Relaxed surfaces of Ni7O36Al12Na10 (C2/m)

Miller indices refer to the conventional cell with roughly a = 4.9 Å, b = 8.4 Å, c = 32.2 Å, beta = 87.1°. A slab's termination, or an adsorbate's site, needn't be the most stable one. Unless it was free, the lattice is the bulk crystal's, which may come from another functional.

A (001) slab (12 Al, 10 Na, 7 Ni and 36 O atoms, net moment 2 μB), relaxed in r2SCAN with the first 45 atoms held:
65
Lattice="4.8587 0 0 -2.4241 4.2108 0 0 0 46.7765" pbc="T T F"
Na 3.21 2.79 12.857
Na 0.816 4.174 12.857
O 3.989 1.324 14.612
O 1.603 2.773 14.564
O -0.843 4.118 14.612
Al 2.379 1.308 15.582
Al -0.054 2.714 15.582
Ni 2.393 4.139 15.578
O 0.797 1.378 16.554
O 3.121 2.75 16.571
O 0.826 4.076 16.571
Ni 1.587 2.745 17.956
O 2.348 1.413 19.341
O 0.053 2.739 19.341
O 2.377 4.111 19.358
Ni 0.781 1.35 20.334
Al 3.227 2.775 20.33
Al 0.795 4.182 20.33
O 4.017 1.371 21.3
O 1.571 2.717 21.348
O -0.816 4.165 21.3
Na 2.357 1.315 23.055
Na -0.036 2.699 23.055
O 4.022 1.347 24.791
O 1.569 2.714 24.793
O -0.84 4.157 24.791
Ni 0.772 1.335 25.778
Al 3.194 2.744 25.778
Al 0.785 4.137 25.778
O 2.381 1.323 26.765
O -0.041 2.724 26.765
O 2.409 4.167 26.765
Na 4.049 1.356 28.502
Na -0.844 4.186 28.502
O 2.382 1.324 30.239
O -0.041 2.724 30.239
O 2.41 4.168 30.239
Ni 0.772 1.336 31.225
Al 3.194 2.745 31.226
Al 0.785 4.138 31.226
O 4.023 1.347 32.213
O 1.57 2.715 32.21
O -0.84 4.158 32.213
Na 2.358 1.32 33.934
Na -0.032 2.703 33.934
Na 4.027 1.331 7.678
O 3.199 2.761 9.143
O 0.802 4.152 9.147
O 0.767 1.333 9.153
Al 2.375 1.347 10.131
Al -0.027 2.755 10.131
Ni 2.402 4.151 10.131
O 4.009 1.33 11.114
O 1.603 2.778 11.122
O -0.847 4.141 11.119
O 0.758 1.306 35.655
O 3.161 2.67 35.663
O 0.739 4.074 35.658
Al 3.992 1.261 36.645
Ni 1.549 2.684 36.646
Al -0.873 4.093 36.646
O 2.349 1.297 37.63
O -0.053 2.681 37.634
O 2.358 4.072 37.624
Na 3.152 2.684 39.098

A (001) slab (12 Al, 10 Na, 7 Ni and 36 O atoms, net moment 2 μB), relaxed in r2SCAN:
65
Lattice="4.8587 0 0 -2.4241 4.2108 0 0 0 46.7765" pbc="T T F"
Na 0.801 4.156 7.664
O 4.029 1.333 9.132
O 1.595 2.769 9.138
O -0.853 4.16 9.128
Al 2.386 1.369 10.116
Al -0.033 2.748 10.116
Ni 2.404 4.157 10.115
O 0.76 1.324 11.108
O 3.215 2.767 11.103
O 0.792 4.172 11.098
Na 4.017 1.304 12.84
Na -0.875 4.134 12.84
O 0.763 1.323 14.578
O 3.214 2.767 14.578
O 0.792 4.167 14.578
Al 2.388 1.353 15.564
Al -0.021 2.746 15.564
Ni 2.401 4.155 15.565
O 4.013 1.333 16.552
O 1.604 2.776 16.55
O -0.849 4.144 16.552
Na 3.21 2.791 18.289
Na 0.816 4.175 18.288
O 3.99 1.325 20.044
O 1.603 2.774 19.996
O -0.843 4.119 20.044
Al 2.38 1.309 21.015
Al -0.053 2.716 21.015
Ni 2.393 4.14 21.011
O 0.797 1.379 21.987
O 3.121 2.751 22.004
O 0.826 4.078 22.004
Ni 1.587 2.745 23.388
O 2.347 1.411 24.773
O 0.052 2.738 24.773
O 2.377 4.11 24.79
Ni 0.78 1.349 25.766
Al 3.227 2.773 25.762
Al 0.794 4.18 25.762
O 4.017 1.37 26.732
O -0.816 4.164 26.732
O 1.57 2.715 26.78
Na 2.358 1.314 28.488
Na -0.036 2.698 28.488
O 4.023 1.346 30.225
O 1.57 2.713 30.226
O -0.839 4.156 30.225
Ni 0.773 1.334 31.212
Al 3.194 2.743 31.212
Al 0.786 4.136 31.212
O 2.382 1.322 32.199
O -0.04 2.723 32.199
O 2.41 4.166 32.199
Na 4.048 1.355 33.937
Na -0.843 4.185 33.936
O 2.382 1.317 35.678
O -0.041 2.722 35.674
O 2.414 4.165 35.668
Ni 0.77 1.332 36.661
Al 3.206 2.741 36.661
Al 0.788 4.12 36.66
O 4.026 1.329 37.648
O 1.579 2.72 37.638
O -0.855 4.156 37.645
Na 2.373 1.333 39.112

A (001) slab (12 Al, 10 Na, 7 Ni and 36 O atoms, net moment 2 μB), relaxed in r2SCAN with the first 44 atoms held:
65
Lattice="4.8587 0 0 -2.4241 4.2108 0 0 0 45.3917" pbc="T T F"
Na 3.205 2.781 12.509
Na 0.811 4.165 12.509
O 2.432 1.413 14.245
O 0.011 2.813 14.245
O 2.417 4.18 14.247
Al 4.057 1.392 15.232
Ni 1.62 2.801 15.232
Al -0.817 4.21 15.232
O 0.823 1.423 16.219
O 3.229 2.79 16.219
O 0.807 4.19 16.219
Na 2.427 1.441 17.956
Na 0.038 2.823 17.956
O 0.823 1.423 19.693
O 3.229 2.79 19.693
O 0.807 4.191 19.693
Al 1.607 0 20.68
Al -0.801 1.393 20.68
Ni 1.62 2.802 20.679
O 2.432 1.414 21.667
O 0.012 2.813 21.667
O 2.417 4.181 21.664
Na 3.206 2.786 23.388
Na 0.815 4.169 23.388
O 4.013 1.331 25.11
O 1.604 2.774 25.112
O -0.849 4.142 25.11
Al 2.388 1.352 26.097
Al -0.02 2.744 26.097
Ni 2.401 4.153 26.097
O 0.764 1.321 27.084
O 3.214 2.765 27.083
O 0.792 4.165 27.083
Na 4.018 1.304 28.821
Na -0.875 4.133 28.821
O 0.764 1.322 30.558
O 3.215 2.766 30.558
O 0.793 4.166 30.558
Al 2.389 1.352 31.544
Al -0.02 2.745 31.544
Ni 2.402 4.154 31.544
O 4.013 1.332 32.531
O 1.605 2.775 32.53
O -0.848 4.143 32.531
Ni 2.376 4.109 7.652
O 0.728 1.259 8.684
O 3.2 2.8 8.753
O 0.83 4.17 8.753
Al 1.599 0.002 9.833
Al -0.795 1.387 9.833
Ni 1.603 2.772 9.785
O 2.447 1.384 10.735
O -0.021 2.811 10.735
O 0.024 0.042 10.828
Na 3.212 2.788 34.277
Na 0.814 4.175 34.277
O 4.013 1.347 36.004
O 1.609 2.782 35.982
O -0.834 4.15 36.004
Al 2.381 1.355 37.024
Al -0.013 2.74 37.024
Ni 2.408 4.165 37.005
O 0.767 1.327 37.914
O 3.192 2.792 37.896
O 0.827 4.159 37.896
